Relaxed structures from a DFT study of an O vacancy in a stack of monoclinic HfO2(010) between TiN(001) electrodes with 7.5 more O per nm²

They can include metastable forms and reference structures, such as a clean host or a free molecule. Learned potentials proposed many of the starting structures, and made any amorphous part.

A periodic cell (Hf56N60O127Ti60, net moment 1 μB), relaxed in r2SCAN:
303
Lattice="10.59 0 0 3.6134 10.0883 0 0.1705 -0.6816 30.7804" pbc="T T T"
Ti 1.578 4.243 0.059
Ti 3.901 5.97 0.077
Ti 12.758 8.487 0.057
Ti 3.293 1.71 0.168
N 10.097 4.823 0.216
N 5.96 5.471 0.245
N 8.304 7.23 0.158
N 9.579 0.38 0.34
N 1.226 2.158 0.316
N 7.592 3.085 0.33
N 3.597 3.847 0.298
N 12.438 6.374 0.263
N 4.265 7.98 0.341
N 10.709 8.888 0.256
N 6.587 9.699 0.347
N 5.308 1.416 0.353
Ti 10.027 4.716 2.15
Ti 8.325 7.221 2.107
Ti 7.7 3.009 2.241
Ti 9.457 0.494 2.305
N 7.397 0.909 2.257
Ti 5.351 1.33 2.338
N 3.27 1.74 2.347
Ti 1.18 2.17 2.319
N 12.102 4.274 2.269
N 8.023 5.138 2.295
Ti 5.988 5.534 2.287
N 3.907 5.946 2.304
Ti 12.412 6.375 2.318
N 12.748 8.466 2.324
Ti 10.663 8.902 2.265
Ti 6.603 9.677 2.333
N 0.931 0.045 2.364
N 9.744 2.608 2.389
N 5.644 3.438 2.385
Ti 3.619 3.851 2.366
N 10.357 6.798 2.377
N 6.301 7.607 2.382
Ti 4.251 8.038 2.37
N 8.643 9.295 2.363
Ti 12.082 4.288 4.427
Ti 0.907 0.065 4.485
N 9.444 0.488 4.46
Ti 7.391 0.907 4.471
N 5.337 1.323 4.483
Ti 3.284 1.745 4.456
N 1.212 2.173 4.458
Ti 9.735 2.622 4.46
N 7.703 3.02 4.484
Ti 5.67 3.436 4.491
N 3.583 3.85 4.467
N 10.059 4.698 4.452
Ti 8.038 5.106 4.484
N 5.978 5.522 4.471
Ti 3.903 5.95 4.47
N 12.417 6.377 4.472
Ti 10.356 6.792 4.458
N 8.335 7.201 4.49
Ti 6.314 7.612 4.513
N 4.223 8.049 4.476
Ti 12.725 8.462 4.451
N 10.692 8.879 4.459
Ti 8.66 9.278 4.483
N 6.593 9.726 4.484
N 0.921 0.07 6.593
Ti 9.431 0.481 6.604
Ti 5.323 1.319 6.643
N 3.26 1.766 6.577
Ti 1.202 2.223 6.611
N 9.751 2.605 6.58
N 5.646 3.434 6.619
Ti 3.554 3.862 6.574
N 12.094 4.292 6.558
N 8.038 5.102 6.566
Ti 5.983 5.524 6.626
N 3.899 5.953 6.637
N 10.372 6.761 6.646
Ti 4.187 8.046 6.575
N 12.752 8.46 6.555
N 8.651 9.291 6.553
Ti 6.625 9.729 6.624
N 7.383 0.902 6.687
Ti 7.731 2.999 6.681
Ti 12.409 6.365 6.656
N 6.293 7.624 6.672
Ti 10.696 8.889 6.703
Ti 10.07 4.679 6.837
Ti 8.367 7.184 6.798
N 9.472 0.39 8.588
N 5.197 1.436 8.605
N 1.218 2.202 8.594
N 3.539 3.921 8.602
N 4.209 8.051 8.644
N 10.809 8.81 8.611
N 6.579 9.74 8.624
N 7.684 3.014 8.688
N 5.958 5.526 8.681
N 12.436 6.423 8.698
N 8.298 7.076 8.728
Ti 0.896 0.095 8.772
N 10.093 4.671 8.785
Ti 5.635 3.414 8.897
Ti 3.907 5.931 8.876
Ti 6.227 7.659 8.894
Ti 7.476 0.837 9.021
Ti 3.168 1.933 9.166
Ti 10.368 6.88 9.293
Ti 12.8 8.397 9.252
Ti 9.676 2.611 9.498
Ti 12.141 4.135 9.461
Ti 7.983 5.095 9.568
Ti 8.333 9.818 9.672
O 6.427 0.343 10.491
O 1.057 0.386 10.526
O 8.639 1.288 10.612
O 2.727 3.045 10.683
O 5.559 3.293 10.682
O 3.748 0.828 10.785
O 10.888 3.086 10.82
O 3.917 5.875 10.831
O 11.309 7.816 10.816
O 6.051 7.927 10.818
O 9.316 6.182 10.874
O 8.607 3.731 10.987
O 11.96 5.298 11.001
O 13.637 8.411 11.014
O 6.897 5.518 11.073
O 8.536 8.603 11.124
Hf 4.807 9.108 11.917
Hf 10.262 4.713 11.967
Hf 5.159 4.766 11.976
Hf 10.255 9.151 12.041
Hf 12.86 6.797 12.104
Hf 7.58 7.06 12.185
Hf 2.991 1.938 12.361
Hf 8.311 2.107 12.386
O 6.803 0.853 13.039
O 1.481 0.763 13.054
O 4.433 3.258 13.278
O 11.366 5.872 13.312
O 6.095 5.962 13.32
O 9.742 3.288 13.43
O 3.472 5.684 13.444
O 11.661 8.347 13.404
O 6.351 8.422 13.4
O 1.84 3.223 13.524
O 7.076 3.338 13.495
O 8.741 5.734 13.475
O 3.677 8.231 13.455
O 9.025 8.277 13.517
O 9.391 0.82 13.622
O 4.116 0.805 13.694
Hf 11.031 1.924 14.414
Hf 5.714 1.957 14.407
Hf 4.923 7 14.54
Hf 10.244 6.96 14.544
Hf 3.07 4.194 14.873
Hf 8.364 4.215 14.904
Hf 12.891 9.249 14.853
Hf 7.601 9.255 14.89
O 0.388 0.22 15.575
O 5.697 0.247 15.596
O 4.72 5.301 15.675
O 9.999 5.305 15.715
O 1.648 2.816 16.009
O 4.295 2.827 15.961
O 6.944 2.828 15.989
O 9.592 2.822 16
O 3.491 7.876 16.049
O 6.153 7.897 15.962
O 11.455 7.897 15.968
O 8.799 7.88 16.082
O 8.327 0.247 16.347
O 7.381 5.331 16.283
O 12.687 5.323 16.264
O 3.046 0.239 16.378
Hf 5.728 4.214 17.042
Hf 10.228 9.286 17.045
Hf 11.028 4.203 17.053
Hf 4.917 9.279 17.051
Hf 3.035 1.961 17.474
Hf 8.341 1.958 17.484
Hf 7.51 6.987 17.484
Hf 12.808 6.995 17.485
O 1.317 0.908 18.159
O 6.613 0.885 18.219
O 5.809 5.923 18.216
O 11.124 5.921 18.214
O 4.478 3.323 18.519
O 9.768 3.338 18.531
O 1.83 3.354 18.623
O 7.123 3.35 18.612
O 3.663 8.395 18.56
O 6.309 8.376 18.581
O 8.947 8.421 18.587
O 11.605 8.383 18.608
O 3.182 5.937 18.93
O 8.471 5.939 18.929
O 3.909 0.914 19.045
O 9.28 0.89 18.969
Hf 10.996 1.953 19.646
Hf 4.877 7.019 19.639
Hf 5.685 1.968 19.664
Hf 10.186 6.993 19.651
Hf 7.621 9.222 20.015
Hf 3.106 4.23 20.072
Hf 8.394 4.221 20.074
Hf 12.877 9.259 20.08
O 0.44 0.226 20.771
O 4.812 5.323 20.804
O 10.106 5.291 20.794
O 5.565 0.279 20.87
O 1.688 2.811 21.134
O 6.96 2.849 21.128
O 11.442 7.875 21.125
O 6.166 8.049 21.105
O 9.615 2.828 21.165
O 4.315 2.852 21.185
O 3.502 7.875 21.229
O 8.808 7.878 21.199
O 8.302 0.248 21.518
O 7.441 5.332 21.496
O 12.749 5.285 21.513
Hf 5.77 4.249 22.233
Hf 11.047 4.209 22.215
Hf 4.88 9.24 22.303
Hf 10.23 9.269 22.265
Hf 8.357 1.944 22.677
Hf 3.074 2.025 22.696
Hf 7.556 7.027 22.685
Hf 12.826 6.984 22.686
O 1.402 0.892 23.33
O 6.67 0.878 23.424
O 11.177 5.871 23.441
O 5.885 5.923 23.456
O 9.791 3.337 23.664
O 4.494 3.363 23.688
O 6.337 8.426 23.709
O 8.984 8.391 23.736
O 11.629 8.379 23.749
O 1.846 3.329 23.76
O 7.124 3.335 23.752
O 3.681 8.39 23.786
O 8.567 5.916 24.015
O 4.018 0.886 24.06
O 9.313 0.864 24.094
O 3.262 5.921 24.057
Hf 10.982 1.96 24.833
Hf 10.214 6.994 24.83
Hf 5.691 1.978 24.868
Hf 4.914 7.021 24.872
Hf 3.06 4.235 25.211
Hf 8.333 4.257 25.19
Hf 7.543 9.306 25.304
Hf 12.853 9.266 25.328
O 10.842 0.33 26.033
O 5.552 0.324 26.101
O 9.553 2.93 26.206
O 11.492 7.884 26.241
O 6.147 8.005 26.199
O 1.633 2.812 26.318
O 6.917 2.874 26.315
O 4.304 2.985 26.267
O 4.513 5.533 26.281
O 9.83 5.482 26.253
O 8.826 7.937 26.294
O 7.205 5.35 26.414
O 12.475 5.274 26.415
O 3.551 7.968 26.456
O 2.882 0.388 26.642
O 8.143 0.287 26.669
Hf 10.251 9.117 27.339
Hf 4.998 9.293 27.371
Hf 10.991 4.16 27.551
Hf 5.715 4.425 27.635
Hf 8.318 2.068 27.687
Hf 3.176 2.117 27.812
Hf 2.818 6.465 27.769
Hf 8.306 6.512 27.763
O 10.032 2.62 28.605
O 4.932 2.807 28.712
O 11.67 5.706 28.657
O 6.61 5.924 28.727
O 9.96 7.494 28.737
O 0.608 0.304 28.939
O 1.928 3.295 28.903
O 7.262 3.404 28.905
O 9.252 5.04 28.851
O 4.064 5.345 28.892
O 7.677 8.138 28.905
O 13.002 7.936 29.05
O 5.245 8.173 29.038
O 6.312 -0.151 29.109
O 3.297 0.737 29.187
O 8.528 0.779 29.224
Ti 10.228 1.403 30.063
Ti 10.581 6.126 30.164
Ti 8.893 8.611 30.23
Ti 6.425 7.094 30.268
Ti 8.201 4.339 30.433
Ti 5.766 2.817 30.48
Ti 4.8 9.289 30.557
Ti 7.48 0.292 30.7

A periodic cell (Hf56N60O127Ti60, net moment 1 μB), relaxed in HSE06:
303
Lattice="10.59 0 0 3.6134 10.0883 0 0.1705 -0.6816 30.7804" pbc="T T T"
Ti 1.624 4.255 0.091
Ti 3.917 5.949 0.116
Ti 12.736 8.463 0.092
Ti 3.286 1.729 0.203
N 10.097 4.868 0.248
N 8.301 7.261 0.183
N 1.223 2.144 0.341
N 3.588 3.845 0.322
N 5.978 5.497 0.258
N 12.434 6.384 0.289
N 10.717 8.863 0.286
N 9.606 0.359 0.363
N 5.301 1.407 0.378
N 7.551 3.106 0.364
N 4.278 7.984 0.373
N 6.562 9.694 0.378
Ti 9.998 4.733 2.122
Ti 8.332 7.239 2.112
N 7.397 0.913 2.241
Ti 9.462 0.495 2.283
Ti 5.348 1.305 2.341
Ti 1.168 2.191 2.346
Ti 7.674 2.985 2.294
N 12.095 4.279 2.272
N 8.026 5.153 2.312
Ti 5.99 5.578 2.335
N 3.909 5.941 2.304
N 12.752 8.464 2.342
Ti 10.675 8.929 2.299
N 0.929 0.046 2.387
N 3.268 1.748 2.362
N 9.747 2.607 2.4
N 5.633 3.441 2.395
Ti 3.659 3.858 2.412
Ti 12.421 6.349 2.353
N 10.354 6.788 2.411
N 6.305 7.609 2.391
Ti 4.232 8.028 2.399
N 8.637 9.303 2.388
Ti 6.601 9.655 2.365
Ti 12.06 4.27 4.419
Ti 0.894 0.085 4.482
N 9.442 0.484 4.459
Ti 7.391 0.907 4.471
N 5.339 1.327 4.485
Ti 3.296 1.725 4.459
N 1.212 2.165 4.458
Ti 9.721 2.633 4.452
N 7.704 3.034 4.482
Ti 5.681 3.431 4.489
N 3.576 3.846 4.466
N 10.062 4.694 4.452
Ti 8.041 5.106 4.484
N 5.982 5.516 4.47
Ti 3.903 5.95 4.47
N 12.413 6.383 4.474
Ti 10.353 6.793 4.458
N 8.333 7.206 4.49
Ti 6.336 7.632 4.52
N 4.229 8.054 4.477
Ti 12.713 8.466 4.452
N 10.69 8.867 4.462
Ti 8.674 9.268 4.492
N 6.593 9.734 4.485
Ti 3.573 3.873 6.546
N 12.09 4.291 6.549
N 8.041 5.112 6.532
Ti 4.146 8.039 6.53
N 12.761 8.458 6.544
N 8.647 9.293 6.543
N 0.923 0.063 6.579
Ti 9.434 0.505 6.602
N 3.262 1.766 6.555
Ti 1.204 2.245 6.581
N 9.757 2.598 6.554
Ti 7.719 2.973 6.648
N 5.642 3.437 6.6
Ti 5.974 5.549 6.592
N 3.896 5.958 6.637
Ti 12.406 6.322 6.608
N 10.369 6.747 6.63
Ti 6.636 9.709 6.598
N 7.384 0.899 6.703
Ti 5.318 1.319 6.665
N 6.3 7.62 6.669
Ti 10.721 8.913 6.651
Ti 10.063 4.662 6.832
Ti 8.394 7.168 6.825
N 9.479 0.398 8.563
N 5.17 1.458 8.581
N 1.242 2.207 8.563
N 3.527 3.918 8.571
N 4.216 8.054 8.623
N 10.847 8.79 8.576
N 6.583 9.753 8.6
Ti 0.903 0.076 8.74
N 7.675 3.038 8.658
N 5.962 5.517 8.655
N 12.418 6.398 8.687
N 8.299 7.032 8.697
N 10.097 4.641 8.761
Ti 3.891 5.955 8.839
Ti 5.657 3.439 8.863
Ti 6.18 7.647 8.864
Ti 7.501 0.781 8.977
Ti 3.138 1.984 9.124
Ti 12.849 8.385 9.196
Ti 10.44 6.912 9.255
Ti 12.126 4.173 9.432
Ti 9.652 2.635 9.497
Ti 7.987 5.137 9.543
Ti 8.281 9.859 9.685
O 6.423 0.31 10.422
O 1.049 0.372 10.482
O 8.617 1.304 10.574
O 2.694 3.05 10.643
O 5.548 3.318 10.634
O 3.733 0.863 10.758
O 10.868 3.097 10.779
O 3.895 5.876 10.801
O 9.313 6.187 10.826
O 11.299 7.812 10.807
O 6.04 7.93 10.793
O 8.604 3.738 10.961
O 11.944 5.292 10.974
O 6.902 5.526 11.038
O 13.635 8.406 10.978
O 8.517 8.619 11.089
Hf 10.24 4.729 11.938
Hf 5.15 4.784 11.931
Hf 4.794 9.113 11.887
Hf 10.244 9.154 12.007
Hf 12.851 6.803 12.072
Hf 7.569 7.073 12.155
Hf 2.977 1.965 12.344
Hf 8.309 2.112 12.36
O 1.465 0.782 13.015
O 6.784 0.868 12.984
O 4.435 3.272 13.247
O 11.351 5.892 13.274
O 6.081 5.979 13.276
O 9.742 3.293 13.407
O 3.464 5.696 13.43
O 3.665 8.236 13.432
O 6.341 8.431 13.381
O 11.643 8.365 13.393
O 1.844 3.225 13.526
O 7.089 3.327 13.492
O 8.738 5.74 13.455
O 9.01 8.277 13.483
O 9.379 0.833 13.617
O 4.1 0.826 13.682
Hf 11.026 1.927 14.403
Hf 5.712 1.96 14.387
Hf 4.918 7.006 14.516
Hf 10.237 6.967 14.521
Hf 12.888 9.253 14.838
Hf 3.078 4.206 14.863
Hf 8.372 4.218 14.889
Hf 7.597 9.265 14.869
O 0.388 0.221 15.557
O 5.7 0.247 15.567
O 4.728 5.305 15.654
O 10.007 5.309 15.693
O 4.298 2.837 15.949
O 6.152 7.904 15.945
O 1.649 2.824 16.005
O 6.945 2.834 15.981
O 9.593 2.832 15.992
O 3.49 7.885 16.037
O 11.454 7.901 15.956
O 8.795 7.893 16.065
O 8.325 0.247 16.342
O 7.384 5.33 16.276
O 12.692 5.323 16.262
O 3.044 0.241 16.369
Hf 5.731 4.217 17.034
Hf 11.03 4.209 17.047
Hf 4.919 9.281 17.041
Hf 10.229 9.291 17.033
Hf 3.032 1.962 17.467
Hf 8.338 1.957 17.477
Hf 7.509 6.986 17.472
Hf 12.807 6.998 17.478
O 1.322 0.907 18.156
O 6.614 0.888 18.207
O 5.812 5.926 18.206
O 11.126 5.924 18.207
O 4.478 3.318 18.514
O 9.769 3.332 18.527
O 1.831 3.348 18.624
O 7.124 3.344 18.61
O 3.664 8.389 18.555
O 6.31 8.37 18.574
O 8.949 8.413 18.578
O 11.605 8.38 18.604
O 3.182 5.94 18.932
O 8.472 5.941 18.928
O 3.917 0.913 19.039
O 9.281 0.892 18.97
Hf 10.995 1.949 19.648
Hf 4.875 7.014 19.637
Hf 5.684 1.964 19.663
Hf 10.185 6.99 19.65
Hf 7.627 9.22 20.007
Hf 3.108 4.232 20.073
Hf 8.397 4.223 20.073
Hf 12.879 9.261 20.08
O 0.437 0.223 20.774
O 4.812 5.317 20.801
O 10.105 5.287 20.793
O 5.57 0.272 20.862
O 1.688 2.815 21.141
O 6.961 2.852 21.131
O 11.442 7.879 21.126
O 6.166 8.057 21.102
O 9.615 2.834 21.173
O 4.315 2.853 21.192
O 3.501 7.879 21.236
O 8.807 7.882 21.201
O 8.305 0.243 21.531
O 7.44 5.328 21.503
O 12.747 5.279 21.523
Hf 5.772 4.246 22.24
Hf 11.046 4.208 22.226
Hf 4.88 9.237 22.31
Hf 10.232 9.269 22.271
Hf 8.357 1.939 22.687
Hf 3.071 2.026 22.709
Hf 7.554 7.021 22.69
Hf 12.821 6.979 22.694
O 1.401 0.892 23.337
O 6.668 0.88 23.425
O 11.171 5.872 23.446
O 5.879 5.924 23.456
O 9.793 3.324 23.679
O 4.494 3.355 23.701
O 6.336 8.419 23.712
O 8.981 8.382 23.743
O 1.846 3.322 23.778
O 7.125 3.331 23.764
O 3.678 8.381 23.797
O 11.627 8.372 23.757
O 8.558 5.914 24.037
O 4.014 0.889 24.082
O 9.306 0.866 24.126
O 3.251 5.918 24.079
Hf 10.205 6.992 24.843
Hf 5.694 1.974 24.883
Hf 10.985 1.951 24.855
Hf 4.906 7.008 24.881
Hf 3.065 4.228 25.236
Hf 8.339 4.249 25.212
Hf 7.548 9.303 25.314
Hf 12.855 9.262 25.348
O 10.859 0.308 26.044
O 5.566 0.31 26.105
O 9.569 2.931 26.239
O 11.48 7.894 26.243
O 6.142 8.003 26.195
O 1.644 2.802 26.337
O 6.937 2.856 26.325
O 4.317 2.979 26.291
O 4.522 5.521 26.294
O 9.834 5.476 26.271
O 8.825 7.932 26.316
O 7.22 5.329 26.453
O 12.489 5.256 26.46
O 3.549 7.952 26.486
O 8.163 0.271 26.725
O 2.898 0.366 26.685
Hf 10.253 9.112 27.364
Hf 5.012 9.264 27.386
Hf 11.003 4.149 27.582
Hf 8.33 2.066 27.72
Hf 5.724 4.42 27.669
Hf 3.189 2.111 27.844
Hf 2.826 6.448 27.815
Hf 8.329 6.496 27.792
O 10.052 2.604 28.64
O 11.665 5.698 28.693
O 4.936 2.813 28.751
O 6.626 5.931 28.755
O 9.964 7.488 28.762
O 1.939 3.293 28.929
O 7.274 3.411 28.91
O 9.257 5.036 28.9
O 4.086 5.345 28.923
O 7.698 8.128 28.946
O 0.625 0.268 28.965
O 6.336 -0.167 29.146
O 13.014 7.912 29.098
O 5.279 8.168 29.079
O 3.307 0.752 29.233
O 8.532 0.815 29.293
Ti 10.283 1.361 30.047
Ti 10.576 6.085 30.19
Ti 8.918 8.59 30.232
Ti 6.442 7.059 30.297
Ti 5.714 2.828 30.54
Ti 8.125 4.307 30.471
Ti 4.83 9.238 30.601
Ti 7.456 0.35 30.745

A periodic cell (Hf56N60O127Ti60), relaxed in HSE06:
303
Lattice="10.59 0 0 3.6134 10.0883 0 0.1705 -0.6816 30.7804" pbc="T T T"
Ti 1.599 4.232 0.137
Ti 3.874 6.022 0.145
Ti 12.746 8.473 0.112
Ti 3.214 1.611 0.208
N 10.065 4.819 0.242
N 8.307 7.24 0.178
N 1.214 2.131 0.339
N 7.534 3.067 0.343
N 5.944 5.382 0.281
N 12.43 6.356 0.286
N 10.69 8.837 0.29
N 9.502 0.398 0.364
N 5.277 1.364 0.382
N 3.548 3.841 0.355
N 4.23 7.97 0.366
N 6.574 9.697 0.366
Ti 9.968 4.73 2.134
Ti 8.306 7.214 2.099
Ti 9.44 0.481 2.316
N 7.373 0.883 2.259
Ti 5.33 1.275 2.33
Ti 7.647 2.975 2.32
N 12.07 4.252 2.276
N 7.996 5.134 2.3
Ti 5.977 5.546 2.28
N 3.896 5.924 2.304
N 12.727 8.466 2.347
Ti 10.623 8.898 2.283
N 0.886 0.045 2.35
N 3.242 1.732 2.36
Ti 1.13 2.196 2.361
N 9.729 2.577 2.397
N 5.607 3.418 2.372
Ti 3.638 3.803 2.408
Ti 12.391 6.323 2.377
N 10.326 6.775 2.395
N 6.276 7.58 2.395
Ti 4.225 8.017 2.41
N 8.624 9.276 2.369
Ti 6.585 9.673 2.409
Ti 12.036 4.307 4.408
Ti 12.696 8.403 4.445
Ti 0.898 -0.009 4.484
N 9.412 0.467 4.459
Ti 7.36 0.932 4.475
N 5.315 1.303 4.487
Ti 3.284 1.667 4.455
N 1.195 2.146 4.454
Ti 9.674 2.647 4.458
N 7.683 3.015 4.47
Ti 5.678 3.381 4.485
N 3.551 3.838 4.459
N 10.035 4.681 4.451
Ti 8.013 5.065 4.485
N 5.957 5.496 4.471
Ti 3.883 5.99 4.483
N 12.388 6.366 4.479
Ti 10.342 6.752 4.459
N 8.31 7.191 4.492
Ti 6.309 7.645 4.505
N 4.202 8.038 4.465
N 10.673 8.849 4.458
Ti 8.612 9.269 4.49
N 6.572 9.701 4.487
N 9.74 2.575 6.549
Ti 3.551 3.825 6.545
N 12.069 4.269 6.549
N 8.01 5.094 6.542
Ti 4.153 8.024 6.526
N 12.741 8.454 6.535
N 0.889 0.065 6.584
Ti 9.431 0.466 6.588
N 3.236 1.756 6.568
Ti 1.171 2.242 6.573
Ti 7.689 2.961 6.605
N 5.618 3.425 6.601
Ti 5.958 5.51 6.629
N 3.886 5.928 6.639
Ti 12.385 6.315 6.584
N 10.342 6.736 6.635
N 8.641 9.267 6.553
Ti 6.607 9.734 6.564
N 7.367 0.869 6.689
Ti 5.295 1.288 6.65
N 6.274 7.593 6.657
Ti 10.674 8.891 6.669
Ti 10.04 4.658 6.83
Ti 8.364 7.161 6.809
N 9.455 0.397 8.559
N 5.156 1.44 8.578
N 1.21 2.196 8.557
N 3.505 3.895 8.566
N 5.941 5.495 8.633
N 4.204 8.039 8.624
N 10.824 8.77 8.574
N 6.569 9.726 8.603
Ti 0.886 0.05 8.724
N 7.662 2.991 8.661
N 12.407 6.389 8.679
N 8.27 7.022 8.694
N 10.065 4.63 8.752
Ti 3.853 5.941 8.785
Ti 5.646 3.392 8.861
Ti 6.171 7.665 8.862
Ti 7.494 0.794 8.966
Ti 3.119 1.936 9.114
Ti 10.438 6.9 9.233
Ti 12.834 8.385 9.191
Ti 12.115 4.121 9.411
Ti 9.641 2.596 9.474
Ti 7.989 5.121 9.519
Ti 8.286 9.836 9.666
O 6.42 0.307 10.418
O 1.034 0.367 10.475
O 8.623 1.278 10.583
O 2.685 3.021 10.635
O 5.538 3.297 10.637
O 3.727 0.832 10.756
O 10.856 3.079 10.768
O 3.881 5.863 10.799
O 9.306 6.176 10.818
O 11.303 7.797 10.803
O 6.04 7.92 10.792
O 8.592 3.722 10.962
O 11.94 5.266 10.956
O 6.897 5.519 11.018
O 13.634 8.395 10.983
O 8.524 8.608 11.089
Hf 10.239 4.714 11.912
Hf 5.151 4.783 11.903
Hf 4.793 9.113 11.869
Hf 12.859 6.765 12.027
Hf 10.254 9.148 11.99
Hf 7.577 7.058 12.133
Hf 2.995 1.955 12.33
Hf 8.322 2.106 12.349
O 1.48 0.779 13.01
O 6.795 0.864 12.982
O 4.448 3.272 13.248
O 11.356 5.878 13.255
O 6.088 5.968 13.262
O 9.758 3.288 13.406
O 3.47 5.704 13.436
O 3.682 8.252 13.445
O 6.354 8.421 13.38
O 11.644 8.364 13.399
O 1.865 3.216 13.531
O 7.107 3.319 13.5
O 8.745 5.737 13.459
O 9.022 8.276 13.481
O 9.395 0.829 13.619
O 4.114 0.823 13.687
Hf 11.046 1.92 14.391
Hf 5.729 1.956 14.375
Hf 4.936 7.004 14.495
Hf 10.257 6.962 14.497
Hf 3.099 4.206 14.849
Hf 12.909 9.243 14.815
Hf 8.395 4.208 14.873
Hf 7.614 9.254 14.852
O 0.41 0.223 15.559
O 5.718 0.247 15.567
O 4.748 5.304 15.653
O 10.023 5.31 15.696
O 6.17 7.898 15.939
O 1.667 2.815 16.015
O 4.311 2.838 15.962
O 6.958 2.819 15.99
O 9.609 2.83 15.997
O 3.513 7.887 16.042
O 11.475 7.894 15.954
O 8.815 7.889 16.058
O 8.344 0.248 16.346
O 7.393 5.309 16.267
O 12.712 5.318 16.262
O 3.074 0.232 16.387
Hf 5.739 4.205 17.024
Hf 11.046 4.208 17.037
Hf 4.938 9.285 17.028
Hf 10.262 9.296 17.006
Hf 7.528 6.956 17.432
Hf 3.039 1.961 17.464
Hf 8.353 1.961 17.474
Hf 12.829 6.999 17.461
O 1.339 0.905 18.165
O 6.621 0.871 18.245
O 5.826 5.915 18.207
O 11.162 5.914 18.211
O 4.498 3.305 18.533
O 9.783 3.339 18.528
O 7.139 3.341 18.612
O 1.85 3.352 18.639
O 6.347 8.338 18.559
O 3.697 8.402 18.563
O 9.002 8.4 18.552
O 11.64 8.375 18.605
O 3.218 5.957 18.931
O 8.499 5.951 18.917
O 9.309 0.894 18.966
O 3.901 0.917 19.093
Hf 4.899 7.031 19.624
Hf 10.233 6.98 19.648
Hf 5.699 1.974 19.682
Hf 11.009 1.956 19.651
Hf 7.721 9.175 19.91
Hf 8.409 4.236 20.062
Hf 3.13 4.252 20.067
Hf 12.897 9.269 20.077
O 0.454 0.241 20.803
O 10.128 5.289 20.786
O 4.833 5.357 20.807
O 5.476 0.305 20.948
O 6.974 2.885 21.13
O 11.466 7.894 21.128
O 6.209 8.278 21.12
O 1.725 2.811 21.161
O 9.631 2.848 21.164
O 4.337 2.899 21.223
O 8.847 7.877 21.181
O 3.517 7.883 21.252
O 8.282 0.275 21.49
O 12.767 5.281 21.528
O 7.451 5.381 21.485
Hf 11.052 4.222 22.224
Hf 5.81 4.297 22.251
Hf 10.253 9.286 22.281
Hf 4.818 9.226 22.376
Hf 8.381 1.955 22.691
Hf 12.826 6.972 22.714
Hf 7.577 7.066 22.701
Hf 3.113 2.186 22.776
O 1.509 0.92 23.27
O 11.166 5.891 23.435
O 6.72 0.893 23.452
O 5.893 5.983 23.45
O 9.819 3.334 23.666
O 4.521 3.426 23.739
O 7.152 3.367 23.745
O 8.988 8.409 23.733
O 6.339 8.473 23.707
O 1.869 3.385 23.811
O 3.673 8.375 23.82
O 11.638 8.388 23.754
O 4.053 0.927 24.029
O 8.557 5.944 24.035
O 9.388 0.854 24.065
O 3.261 5.935 24.104
Hf 5.729 2.004 24.902
Hf 11.01 1.983 24.87
Hf 4.923 7.021 24.935
Hf 10.208 7.012 24.86
Hf 8.351 4.283 25.233
Hf 3.094 4.273 25.312
Hf 7.552 9.351 25.323
Hf 12.864 9.279 25.359
O 10.874 0.339 26.031
O 5.57 0.341 26.105
O 9.612 2.944 26.201
O 11.484 7.915 26.241
O 6.155 8.049 26.201
O 1.68 2.844 26.339
O 6.992 2.868 26.291
O 4.357 2.995 26.321
O 4.553 5.541 26.318
O 9.848 5.494 26.26
O 8.829 7.961 26.313
O 12.509 5.311 26.49
O 7.228 5.356 26.474
O 3.563 7.989 26.495
O 8.163 0.291 26.685
O 2.908 0.422 26.662
Hf 10.26 9.132 27.374
Hf 5.029 9.327 27.421
Hf 11.03 4.18 27.621
Hf 8.375 2.083 27.698
Hf 5.756 4.455 27.759
Hf 8.331 6.532 27.826
Hf 3.219 2.147 27.885
Hf 2.844 6.496 27.861
O 10.081 2.618 28.616
O 11.683 5.734 28.711
O 4.971 2.821 28.82
O 7.361 3.451 28.846
O 6.658 5.942 28.812
O 9.971 7.515 28.758
O 1.953 3.317 28.937
O 9.298 5.068 28.898
O 4.101 5.358 28.933
O 7.701 8.171 28.946
O 0.58 0.29 28.973
O 12.994 7.957 29.11
O 5.231 8.176 29.06
O 6.352 -0.149 29.155
O 3.282 0.738 29.206
O 8.534 0.82 29.244
Ti 10.233 1.394 30.09
Ti 10.576 6.114 30.216
Ti 6.406 7.228 30.292
Ti 8.936 8.619 30.267
Ti 8.146 4.311 30.438
Ti 5.66 2.787 30.648
Ti 4.726 9.303 30.634
Ti 7.503 0.344 30.725
